Relaxed structures from a DFT study of the reaction BH3(g) + H* → BH2* + H2(g) (exchange with a surface group; the two bonds swap partners) at a surface Si atom on H-covered Si0.5Ge0.5(001)-2×1, strained to the lattice of Si (−2.0%)

They can include metastable forms and reference structures, such as a clean host or a free molecule. Learned potentials proposed many of the starting structures, and made any amorphous part.

A slab (BGe55H49Si57), relaxed in r2SCAN+rVV10 with the first 64 atoms held:
162
Lattice="15.3748 0 0 0 15.3748 0 0 0 25" pbc="T T F"
H 1.922 0.803 6.033
H 5.766 0.766 6
H 9.609 0.803 6.033
H 13.453 0.766 6
H 1.922 3.04 6.033
H 9.609 3.04 6.033
H 5.766 3.078 6
H 13.453 3.078 6
H 1.922 4.647 6.033
H 5.766 4.647 6.033
H 9.609 4.61 6
H 13.453 4.61 6
H 1.922 6.884 6.033
H 5.766 6.884 6.033
H 9.609 6.921 6
H 13.453 6.921 6
H 1.922 8.453 6
H 5.766 8.453 6
H 9.609 8.453 6
H 13.453 8.491 6.033
H 13.453 10.728 6.033
H 1.922 10.765 6
H 5.766 10.765 6
H 9.609 10.765 6
H 1.922 12.335 6.033
H 5.766 12.335 6.033
H 9.609 12.297 6
H 13.453 12.335 6.033
H 1.922 14.571 6.033
H 5.766 14.571 6.033
H 9.609 14.609 6
H 13.453 14.571 6.033
Si 1.922 1.922 7.018
Ge 5.766 1.922 7.018
Si 9.609 1.922 7.018
Ge 13.453 1.922 7.018
Si 1.922 5.766 7.018
Si 5.766 5.766 7.018
Ge 9.609 5.766 7.018
Ge 13.453 5.766 7.018
Ge 1.922 9.609 7.018
Ge 5.766 9.609 7.018
Ge 9.609 9.609 7.018
Si 13.453 9.609 7.018
Si 1.922 13.453 7.018
Si 5.766 13.453 7.018
Ge 9.609 13.453 7.018
Si 13.453 13.453 7.018
Si 0 1.922 8.424
Ge 3.844 1.922 8.424
Si 7.687 1.922 8.424
Ge 11.531 1.922 8.424
Ge 0 5.766 8.424
Si 3.844 5.766 8.424
Ge 7.687 5.766 8.424
Ge 11.531 5.766 8.424
Ge 0 9.609 8.424
Si 3.844 9.609 8.424
Si 7.687 9.609 8.424
Si 11.531 9.609 8.424
Ge 0 13.453 8.424
Ge 3.844 13.453 8.424
Si 7.687 13.453 8.424
Si 11.531 13.453 8.424
Si 7.684 0.001 9.782
Si 15.344 0.028 9.81
Ge 7.655 3.819 9.837
Si 11.572 3.847 9.834
Ge 15.317 3.814 9.841
Si 3.865 3.87 9.789
Ge 3.843 7.689 9.815
Ge 7.681 7.714 9.845
Ge 11.546 7.714 9.848
Si 15.369 7.688 9.819
Ge 3.855 11.499 9.836
Si 7.691 11.529 9.78
Si 11.546 11.533 9.773
Si 15.364 11.529 9.819
Ge 3.843 -0.001 9.867
Ge 11.566 15.343 9.855
Si 1.893 7.712 11.144
Si 1.893 11.507 11.143
Si 9.62 11.542 11.094
Si 9.58 15.362 11.14
Si 1.871 0.02 11.153
Ge 1.95 3.824 11.155
Ge 9.633 3.834 11.186
Si 9.61 7.724 11.194
Si 13.495 0 11.287
Ge 5.72 3.849 11.31
Si 13.42 3.814 11.297
Ge 5.755 7.692 11.329
Ge 13.498 7.705 11.304
Ge 5.812 11.519 11.291
Ge 13.45 11.542 11.26
Ge 5.807 15.368 11.296
Si 9.59 13.441 12.448
Si 1.93 1.898 12.512
Si 9.608 1.875 12.492
Ge 1.917 5.797 12.519
Si 1.909 9.61 12.481
Si 9.617 9.656 12.463
Ge 1.903 13.447 12.485
Ge 9.615 5.81 12.579
Si 13.45 1.905 12.679
Si 13.494 9.632 12.717
Si 13.492 13.475 12.693
Ge 5.725 1.915 12.786
Ge 13.488 5.732 12.754
Ge 5.764 5.769 12.813
Ge 5.763 9.612 12.814
Ge 5.783 13.441 12.79
Ge 11.452 13.459 13.942
Ge 0.069 1.949 13.999
Si 3.687 1.903 14.044
Ge 7.811 1.875 14.044
Ge 11.453 1.921 13.993
Si 0.103 9.612 13.977
Si 3.68 9.599 14.02
Si 7.854 9.633 13.997
Ge 11.467 9.598 13.978
Si 0.07 13.42 14.008
Si 3.718 13.441 14.028
Si 7.847 13.424 14.015
Si 0.114 5.775 14.059
Ge 3.727 5.805 14.132
Ge 11.475 5.773 14.126
Ge 7.776 5.792 14.194
Si 0.658 7.72 15.25
Si 0.643 11.513 15.234
Ge 3.088 3.807 15.346
Si 10.89 3.81 15.316
Si 0.655 3.864 15.291
Si 10.885 7.733 15.326
Si 3.058 7.753 15.316
Ge 3.083 11.525 15.283
Si 8.415 11.527 15.254
Ge 10.849 11.537 15.281
Ge 0.641 15.342 15.292
Ge 3.128 15.35 15.31
Si 8.406 15.308 15.281
Ge 10.836 15.357 15.302
Ge 8.464 3.781 15.387
Si 8.509 7.87 15.367
H 6.101 7.096 16.327
B 7.272 6.882 16.465
H 0.074 7.761 16.623
H 0.071 11.491 16.612
H 7.845 11.521 16.632
H 11.48 3.732 16.684
H 0.072 3.831 16.664
H 3.562 7.82 16.717
H 11.481 7.822 16.691
H 3.639 11.505 16.714
H 11.449 11.565 16.694
H 7.837 15.289 16.659
H 11.443 15.319 16.712
H 0.057 15.357 16.713
H 3.687 15.351 16.739
H 7.916 3.661 16.812
H 3.644 3.758 16.775
H 7.648 6.063 17.244

A slab (BGe55H51Si57), relaxed in r2SCAN+rVV10 with the first 64 atoms held:
164
Lattice="15.3748 0 0 0 15.3748 0 0 0 25" pbc="T T F"
H 1.922 0.803 6.033
H 5.766 0.766 6
H 9.609 0.803 6.033
H 13.453 0.766 6
H 1.922 3.04 6.033
H 9.609 3.04 6.033
H 5.766 3.078 6
H 13.453 3.078 6
H 1.922 4.647 6.033
H 5.766 4.647 6.033
H 9.609 4.61 6
H 13.453 4.61 6
H 1.922 6.884 6.033
H 5.766 6.884 6.033
H 9.609 6.921 6
H 13.453 6.921 6
H 1.922 8.453 6
H 5.766 8.453 6
H 9.609 8.453 6
H 13.453 8.491 6.033
H 13.453 10.728 6.033
H 1.922 10.765 6
H 5.766 10.765 6
H 9.609 10.765 6
H 1.922 12.335 6.033
H 5.766 12.335 6.033
H 9.609 12.297 6
H 13.453 12.335 6.033
H 1.922 14.571 6.033
H 5.766 14.571 6.033
H 9.609 14.609 6
H 13.453 14.571 6.033
Si 1.922 1.922 7.018
Ge 5.766 1.922 7.018
Si 9.609 1.922 7.018
Ge 13.453 1.922 7.018
Si 1.922 5.766 7.018
Si 5.766 5.766 7.018
Ge 9.609 5.766 7.018
Ge 13.453 5.766 7.018
Ge 1.922 9.609 7.018
Ge 5.766 9.609 7.018
Ge 9.609 9.609 7.018
Si 13.453 9.609 7.018
Si 1.922 13.453 7.018
Si 5.766 13.453 7.018
Ge 9.609 13.453 7.018
Si 13.453 13.453 7.018
Si 0 1.922 8.424
Ge 3.844 1.922 8.424
Si 7.687 1.922 8.424
Ge 11.531 1.922 8.424
Ge 0 5.766 8.424
Si 3.844 5.766 8.424
Ge 7.687 5.766 8.424
Ge 11.531 5.766 8.424
Ge 0 9.609 8.424
Si 3.844 9.609 8.424
Si 7.687 9.609 8.424
Si 11.531 9.609 8.424
Ge 0 13.453 8.424
Ge 3.844 13.453 8.424
Si 7.687 13.453 8.424
Si 11.531 13.453 8.424
Si 7.684 0.002 9.784
Si 15.342 0.028 9.811
Ge 7.655 3.818 9.835
Si 11.583 3.842 9.826
Ge 15.318 3.814 9.843
Si 3.864 3.869 9.787
Ge 3.845 7.69 9.816
Ge 7.682 7.714 9.844
Ge 11.553 7.718 9.843
Si 15.371 7.688 9.82
Ge 3.85 11.5 9.836
Si 7.689 11.529 9.78
Si 11.542 11.532 9.777
Si 15.36 11.528 9.821
Ge 3.843 0 9.869
Ge 11.561 15.344 9.859
Si 1.894 7.713 11.145
Si 1.889 11.507 11.145
Si 9.614 11.538 11.1
Si 1.869 0.02 11.154
Ge 1.951 3.825 11.157
Ge 9.645 3.812 11.164
Si 9.617 7.724 11.182
Si 9.575 15.362 11.15
Si 13.492 0 11.289
Ge 5.717 3.844 11.305
Si 13.422 3.816 11.301
Ge 5.758 7.699 11.33
Ge 13.5 7.705 11.305
Ge 5.807 11.524 11.288
Ge 13.445 11.538 11.267
Ge 5.808 15.371 11.301
Si 1.927 1.898 12.513
Si 9.6 1.878 12.506
Ge 1.916 5.798 12.521
Ge 9.638 5.789 12.527
Si 1.907 9.61 12.484
Si 9.615 9.648 12.469
Ge 1.901 13.448 12.487
Si 9.587 13.438 12.454
Si 13.446 1.907 12.682
Si 13.488 9.626 12.729
Si 13.489 13.475 12.695
Ge 5.725 1.919 12.794
Ge 13.489 5.737 12.759
Ge 5.754 5.766 12.8
Ge 5.761 9.622 12.814
Ge 5.78 13.442 12.793
Ge 11.45 13.458 13.947
Ge 0.066 1.949 14.001
Si 3.683 1.903 14.046
Ge 11.449 1.924 14.001
Si 0.103 9.61 13.983
Si 3.679 9.603 14.021
Ge 11.456 9.587 13.993
Si 7.847 9.658 14.006
Si 0.068 13.42 14.01
Si 3.715 13.442 14.031
Si 7.844 13.428 14.021
Ge 7.804 1.891 14.07
Si 0.116 5.778 14.064
Ge 3.726 5.804 14.134
Ge 7.807 5.761 14.103
Ge 11.467 5.777 14.116
Si 8.374 7.756 15.249
Si 0.642 11.514 15.237
Ge 3.085 3.806 15.348
Si 10.889 3.82 15.316
Si 0.652 3.864 15.293
Si 0.668 7.72 15.258
Si 10.798 7.719 15.305
Si 3.07 7.755 15.32
Ge 3.082 11.526 15.288
Si 8.417 11.54 15.274
Ge 10.85 11.536 15.288
Ge 0.638 15.342 15.295
Si 8.404 15.311 15.289
Ge 3.125 15.351 15.313
Ge 10.835 15.356 15.307
Ge 8.462 3.816 15.397
H 6.439 7.833 15.969
H 0.084 7.76 16.632
H 0.07 11.493 16.616
H 7.844 11.538 16.649
H 0.067 3.831 16.665
H 11.48 3.754 16.684
H 3.589 7.821 16.716
H 11.331 7.799 16.698
H 3.639 11.507 16.717
H 11.449 11.565 16.701
H 7.839 15.283 16.67
H 11.44 15.32 16.718
H 0.055 15.357 16.715
H 3.685 15.352 16.742
H 3.644 3.758 16.776
H 7.892 3.797 16.821
H 8.326 7.844 16.89
B 7.03 7.8 17.037
H 6.893 6.742 17.584
H 6.884 8.831 17.63

A slab (BGe55H51Si57), relaxed in r2SCAN+rVV10 with the first 64 atoms held:
164
Lattice="15.3748 0 0 0 15.3748 0 0 0 25" pbc="T T F"
H 1.922 0.803 6.033
H 5.766 0.766 6
H 9.609 0.803 6.033
H 13.453 0.766 6
H 1.922 3.04 6.033
H 9.609 3.04 6.033
H 5.766 3.078 6
H 13.453 3.078 6
H 1.922 4.647 6.033
H 5.766 4.647 6.033
H 9.609 4.61 6
H 13.453 4.61 6
H 1.922 6.884 6.033
H 5.766 6.884 6.033
H 9.609 6.921 6
H 13.453 6.921 6
H 1.922 8.453 6
H 5.766 8.453 6
H 9.609 8.453 6
H 13.453 8.491 6.033
H 13.453 10.728 6.033
H 1.922 10.765 6
H 5.766 10.765 6
H 9.609 10.765 6
H 1.922 12.335 6.033
H 5.766 12.335 6.033
H 9.609 12.297 6
H 13.453 12.335 6.033
H 1.922 14.571 6.033
H 5.766 14.571 6.033
H 9.609 14.609 6
H 13.453 14.571 6.033
Si 1.922 1.922 7.018
Ge 5.766 1.922 7.018
Si 9.609 1.922 7.018
Ge 13.453 1.922 7.018
Si 1.922 5.766 7.018
Si 5.766 5.766 7.018
Ge 9.609 5.766 7.018
Ge 13.453 5.766 7.018
Ge 1.922 9.609 7.018
Ge 5.766 9.609 7.018
Ge 9.609 9.609 7.018
Si 13.453 9.609 7.018
Si 1.922 13.453 7.018
Si 5.766 13.453 7.018
Ge 9.609 13.453 7.018
Si 13.453 13.453 7.018
Si 0 1.922 8.424
Ge 3.844 1.922 8.424
Si 7.687 1.922 8.424
Ge 11.531 1.922 8.424
Ge 0 5.766 8.424
Si 3.844 5.766 8.424
Ge 7.687 5.766 8.424
Ge 11.531 5.766 8.424
Ge 0 9.609 8.424
Si 3.844 9.609 8.424
Si 7.687 9.609 8.424
Si 11.531 9.609 8.424
Ge 0 13.453 8.424
Ge 3.844 13.453 8.424
Si 7.687 13.453 8.424
Si 11.531 13.453 8.424
Si 7.684 0.002 9.784
Si 15.342 0.028 9.811
Ge 7.655 3.818 9.835
Si 11.583 3.842 9.826
Ge 15.318 3.814 9.843
Si 3.864 3.869 9.788
Ge 3.844 7.69 9.816
Ge 7.682 7.715 9.844
Ge 11.553 7.718 9.843
Si 15.371 7.688 9.82
Ge 3.85 11.5 9.836
Si 7.689 11.529 9.78
Si 11.542 11.532 9.777
Si 15.359 11.528 9.821
Ge 3.843 0 9.869
Ge 11.561 15.344 9.859
Si 1.894 7.713 11.146
Si 1.889 11.507 11.145
Si 9.614 11.538 11.1
Si 1.869 0.02 11.154
Ge 1.951 3.825 11.157
Ge 9.645 3.811 11.163
Si 9.617 7.725 11.182
Si 9.575 15.362 11.15
Si 13.492 0 11.29
Ge 5.717 3.845 11.306
Si 13.422 3.816 11.301
Ge 5.758 7.699 11.33
Ge 13.5 7.705 11.306
Ge 5.807 11.524 11.288
Ge 13.445 11.538 11.267
Ge 5.807 15.371 11.301
Si 1.927 1.898 12.513
Si 9.6 1.878 12.506
Ge 1.917 5.798 12.522
Ge 9.638 5.789 12.525
Si 1.906 9.61 12.484
Si 9.615 9.648 12.47
Ge 1.901 13.448 12.487
Si 9.587 13.438 12.454
Si 13.446 1.906 12.683
Si 13.488 9.626 12.729
Si 13.489 13.475 12.695
Ge 5.725 1.919 12.794
Ge 13.49 5.736 12.759
Ge 5.755 5.767 12.8
Ge 5.761 9.622 12.814
Ge 5.78 13.442 12.793
Ge 11.45 13.457 13.947
Ge 0.066 1.949 14.001
Si 3.683 1.903 14.046
Ge 11.449 1.924 14.002
Si 0.103 9.61 13.983
Si 3.679 9.603 14.021
Ge 11.455 9.586 13.994
Si 7.846 9.659 14.006
Si 0.067 13.42 14.01
Si 3.715 13.442 14.031
Si 7.843 13.428 14.02
Ge 7.804 1.892 14.07
Si 0.116 5.778 14.064
Ge 3.727 5.804 14.134
Ge 7.807 5.761 14.101
Ge 11.467 5.776 14.114
Si 8.376 7.755 15.246
Si 0.642 11.514 15.237
Ge 3.085 3.806 15.349
Si 10.888 3.82 15.317
Si 0.652 3.864 15.293
Si 0.668 7.72 15.258
Si 10.798 7.717 15.305
Si 3.07 7.755 15.321
Ge 3.082 11.526 15.288
Si 8.416 11.54 15.274
Ge 10.849 11.536 15.289
Ge 0.638 15.342 15.295
Si 8.404 15.312 15.289
Ge 3.125 15.351 15.313
Ge 10.834 15.356 15.308
Ge 8.462 3.818 15.397
H 6.429 7.857 15.969
H 0.084 7.76 16.632
H 0.07 11.493 16.616
H 7.841 11.538 16.649
H 0.067 3.831 16.665
H 11.479 3.757 16.685
H 3.589 7.821 16.717
H 11.331 7.795 16.698
H 3.639 11.507 16.717
H 11.448 11.566 16.702
H 7.838 15.283 16.67
H 11.44 15.319 16.718
H 0.055 15.358 16.716
H 3.686 15.352 16.742
H 3.644 3.758 16.777
H 7.891 3.799 16.82
H 8.319 7.807 16.886
B 7.022 7.776 17.032
H 6.873 6.703 17.542
H 6.896 8.787 17.664

A slab (BGe55H51Si57), relaxed in r2SCAN+rVV10 with the first 64 atoms held:
164
Lattice="15.3748 0 0 0 15.3748 0 0 0 25" pbc="T T F"
H 1.922 0.803 6.033
H 5.766 0.766 6
H 9.609 0.803 6.033
H 13.453 0.766 6
H 1.922 3.04 6.033
H 9.609 3.04 6.033
H 5.766 3.078 6
H 13.453 3.078 6
H 1.922 4.647 6.033
H 5.766 4.647 6.033
H 9.609 4.61 6
H 13.453 4.61 6
H 1.922 6.884 6.033
H 5.766 6.884 6.033
H 9.609 6.921 6
H 13.453 6.921 6
H 1.922 8.453 6
H 5.766 8.453 6
H 9.609 8.453 6
H 13.453 8.491 6.033
H 13.453 10.728 6.033
H 1.922 10.765 6
H 5.766 10.765 6
H 9.609 10.765 6
H 1.922 12.335 6.033
H 5.766 12.335 6.033
H 9.609 12.297 6
H 13.453 12.335 6.033
H 1.922 14.571 6.033
H 5.766 14.571 6.033
H 9.609 14.609 6
H 13.453 14.571 6.033
Si 1.922 1.922 7.018
Ge 5.766 1.922 7.018
Si 9.609 1.922 7.018
Ge 13.453 1.922 7.018
Si 1.922 5.766 7.018
Si 5.766 5.766 7.018
Ge 9.609 5.766 7.018
Ge 13.453 5.766 7.018
Ge 1.922 9.609 7.018
Ge 5.766 9.609 7.018
Ge 9.609 9.609 7.018
Si 13.453 9.609 7.018
Si 1.922 13.453 7.018
Si 5.766 13.453 7.018
Ge 9.609 13.453 7.018
Si 13.453 13.453 7.018
Si 0 1.922 8.424
Ge 3.844 1.922 8.424
Si 7.687 1.922 8.424
Ge 11.531 1.922 8.424
Ge 0 5.766 8.424
Si 3.844 5.766 8.424
Ge 7.687 5.766 8.424
Ge 11.531 5.766 8.424
Ge 0 9.609 8.424
Si 3.844 9.609 8.424
Si 7.687 9.609 8.424
Si 11.531 9.609 8.424
Ge 0 13.453 8.424
Ge 3.844 13.453 8.424
Si 7.687 13.453 8.424
Si 11.531 13.453 8.424
Si 7.684 0.002 9.783
Si 15.342 0.028 9.811
Ge 7.657 3.818 9.835
Si 11.581 3.843 9.827
Ge 15.32 3.813 9.841
Si 3.867 3.869 9.788
Ge 3.844 7.69 9.815
Ge 7.682 7.715 9.843
Ge 11.552 7.72 9.843
Si 15.37 7.689 9.819
Ge 3.852 11.499 9.838
Si 7.689 11.528 9.781
Si 11.538 11.53 9.78
Si 15.359 11.529 9.82
Ge 3.842 0.001 9.868
Ge 11.562 15.345 9.859
Si 1.894 7.713 11.144
Si 1.888 11.507 11.144
Si 9.61 11.532 11.108
Si 9.575 15.364 11.148
Si 1.869 0.02 11.154
Ge 1.952 3.823 11.155
Ge 9.644 3.816 11.168
Si 9.617 7.726 11.182
Si 13.491 0 11.29
Ge 5.721 3.847 11.307
Si 13.425 3.812 11.296
Ge 5.757 7.695 11.328
Ge 13.499 7.707 11.304
Ge 5.81 11.521 11.292
Ge 13.445 11.539 11.266
Ge 5.807 15.372 11.299
Si 1.927 1.897 12.513
Si 9.598 1.879 12.506
Ge 1.919 5.797 12.518
Ge 9.631 5.797 12.531
Si 1.904 9.611 12.482
Si 9.599 9.639 12.484
Ge 1.9 13.448 12.487
Si 9.587 13.44 12.451
Si 13.445 1.906 12.683
Ge 13.498 5.733 12.749
Si 13.487 9.628 12.728
Si 13.487 13.474 12.697
Ge 5.726 1.919 12.792
Ge 5.772 5.768 12.803
Ge 5.762 9.615 12.815
Ge 5.779 13.444 12.79
Ge 11.448 13.455 13.948
Ge 0.066 1.949 14.001
Si 3.684 1.902 14.043
Ge 11.447 1.921 14.001
Si 0.103 9.61 13.984
Si 3.678 9.604 14.016
Si 7.833 9.648 14.038
Ge 11.454 9.59 13.993
Si 0.067 13.42 14.01
Si 3.715 13.442 14.03
Si 7.842 13.439 14.014
Ge 7.803 1.902 14.071
Si 0.119 5.776 14.061
Ge 3.733 5.802 14.124
Ge 7.815 5.824 14.127
Ge 11.478 5.759 14.101
Si 0.642 11.514 15.238
Ge 3.087 3.808 15.343
Si 10.884 3.816 15.314
Si 0.654 3.864 15.292
Si 0.67 7.719 15.256
Si 10.875 7.699 15.313
Si 3.072 7.753 15.311
Si 8.484 7.799 15.331
Ge 3.082 11.525 15.286
Ge 10.839 11.536 15.292
Si 8.406 11.553 15.27
Ge 0.638 15.342 15.295
Si 8.401 15.32 15.288
Ge 3.126 15.351 15.313
Ge 10.832 15.355 15.308
Ge 8.457 3.842 15.382
H 7.628 7.22 16.635
H 0.09 7.757 16.631
H 0.07 11.493 16.616
H 7.836 11.57 16.647
H 0.07 3.833 16.664
H 11.477 3.757 16.681
H 3.596 7.819 16.706
H 11.412 7.783 16.701
H 3.641 11.504 16.715
H 11.44 11.565 16.705
H 7.836 15.284 16.668
H 11.438 15.32 16.718
H 0.055 15.358 16.715
H 3.686 15.352 16.741
H 3.647 3.761 16.772
H 7.901 3.809 16.813
H 8.677 8.998 16.907
B 7.857 8.231 17.399
H 6.783 8.753 17.488
H 8.365 7.663 18.322

A slab (BGe55H49Si57), relaxed in r2SCAN+rVV10 with the first 64 atoms held:
162
Lattice="15.3748 0 0 0 15.3748 0 0 0 25" pbc="T T F"
H 1.922 0.803 6.033
H 5.766 0.766 6
H 9.609 0.803 6.033
H 13.453 0.766 6
H 1.922 3.04 6.033
H 9.609 3.04 6.033
H 5.766 3.078 6
H 13.453 3.078 6
H 1.922 4.647 6.033
H 5.766 4.647 6.033
H 9.609 4.61 6
H 13.453 4.61 6
H 1.922 6.884 6.033
H 5.766 6.884 6.033
H 9.609 6.921 6
H 13.453 6.921 6
H 1.922 8.453 6
H 5.766 8.453 6
H 9.609 8.453 6
H 13.453 8.491 6.033
H 13.453 10.728 6.033
H 1.922 10.765 6
H 5.766 10.765 6
H 9.609 10.765 6
H 1.922 12.335 6.033
H 5.766 12.335 6.033
H 9.609 12.297 6
H 13.453 12.335 6.033
H 1.922 14.571 6.033
H 5.766 14.571 6.033
H 9.609 14.609 6
H 13.453 14.571 6.033
Si 1.922 1.922 7.018
Ge 5.766 1.922 7.018
Si 9.609 1.922 7.018
Ge 13.453 1.922 7.018
Si 1.922 5.766 7.018
Si 5.766 5.766 7.018
Ge 9.609 5.766 7.018
Ge 13.453 5.766 7.018
Ge 1.922 9.609 7.018
Ge 5.766 9.609 7.018
Ge 9.609 9.609 7.018
Si 13.453 9.609 7.018
Si 1.922 13.453 7.018
Si 5.766 13.453 7.018
Ge 9.609 13.453 7.018
Si 13.453 13.453 7.018
Si 0 1.922 8.424
Ge 3.844 1.922 8.424
Si 7.687 1.922 8.424
Ge 11.531 1.922 8.424
Ge 0 5.766 8.424
Si 3.844 5.766 8.424
Ge 7.687 5.766 8.424
Ge 11.531 5.766 8.424
Ge 0 9.609 8.424
Si 3.844 9.609 8.424
Si 7.687 9.609 8.424
Si 11.531 9.609 8.424
Ge 0 13.453 8.424
Ge 3.844 13.453 8.424
Si 7.687 13.453 8.424
Si 11.531 13.453 8.424
Si 7.684 0.001 9.782
Si 15.344 0.028 9.81
Ge 7.655 3.819 9.837
Si 11.572 3.847 9.834
Ge 15.316 3.814 9.841
Si 3.864 3.87 9.789
Ge 3.844 7.689 9.816
Ge 7.681 7.714 9.845
Ge 11.546 7.714 9.848
Si 15.369 7.688 9.819
Ge 3.855 11.499 9.837
Si 7.691 11.529 9.78
Si 11.546 11.533 9.773
Si 15.364 11.529 9.819
Ge 3.843 0 9.867
Ge 11.566 15.343 9.855
Si 1.893 7.712 11.145
Si 1.893 11.507 11.144
Si 9.62 11.543 11.093
Si 9.579 15.363 11.14
Si 1.871 0.02 11.154
Ge 1.949 3.824 11.156
Ge 9.632 3.835 11.187
Si 9.61 7.726 11.193
Si 13.495 0 11.287
Ge 5.718 3.848 11.309
Si 13.419 3.814 11.297
Ge 5.755 7.692 11.331
Ge 13.498 7.704 11.304
Ge 5.812 11.518 11.291
Ge 13.45 11.542 11.26
Ge 5.806 15.368 11.296
Si 9.589 13.442 12.449
Si 1.929 1.898 12.513
Si 9.607 1.876 12.492
Ge 1.915 5.797 12.52
Si 1.91 9.61 12.483
Si 9.618 9.658 12.462
Ge 1.903 13.448 12.486
Ge 9.615 5.812 12.58
Si 13.449 1.905 12.68
Si 13.494 9.632 12.718
Si 13.491 13.475 12.693
Ge 5.724 1.915 12.787
Ge 13.487 5.732 12.755
Ge 5.762 5.767 12.812
Ge 5.763 9.613 12.814
Ge 5.782 13.441 12.79
Ge 11.451 13.46 13.943
Ge 0.068 1.949 14.001
Si 3.686 1.903 14.045
Ge 7.81 1.874 14.043
Ge 11.452 1.92 13.994
Si 0.104 9.612 13.978
Si 3.68 9.6 14.022
Si 7.856 9.634 13.993
Ge 11.467 9.598 13.979
Si 0.069 13.42 14.008
Si 3.718 13.442 14.029
Si 7.846 13.424 14.016
Si 0.113 5.775 14.061
Ge 3.726 5.805 14.132
Ge 11.474 5.773 14.128
Ge 7.774 5.788 14.193
Si 0.642 11.514 15.235
Ge 3.086 3.807 15.347
Si 10.89 3.809 15.317
Si 0.654 3.864 15.292
Si 0.658 7.721 15.252
Si 10.883 7.733 15.327
Si 3.058 7.753 15.317
Ge 3.083 11.525 15.285
Si 8.416 11.526 15.253
Ge 10.848 11.538 15.282
Ge 0.64 15.342 15.294
Si 8.405 15.308 15.281
Ge 3.127 15.35 15.312
Ge 10.835 15.357 15.303
Ge 8.463 3.778 15.388
Si 8.505 7.873 15.367
H 6.085 7.098 16.262
B 7.25 6.879 16.439
H 0.075 7.763 16.625
H 0.07 11.492 16.613
H 7.844 11.519 16.632
H 11.479 3.733 16.685
H 0.069 3.831 16.664
H 3.564 7.82 16.718
H 11.476 7.822 16.693
H 3.638 11.508 16.716
H 11.447 11.566 16.696
H 7.837 15.291 16.66
H 11.441 15.321 16.714
H 0.056 15.356 16.714
H 3.687 15.351 16.741
H 7.913 3.663 16.813
H 3.645 3.76 16.775
H 7.598 6.07 17.24
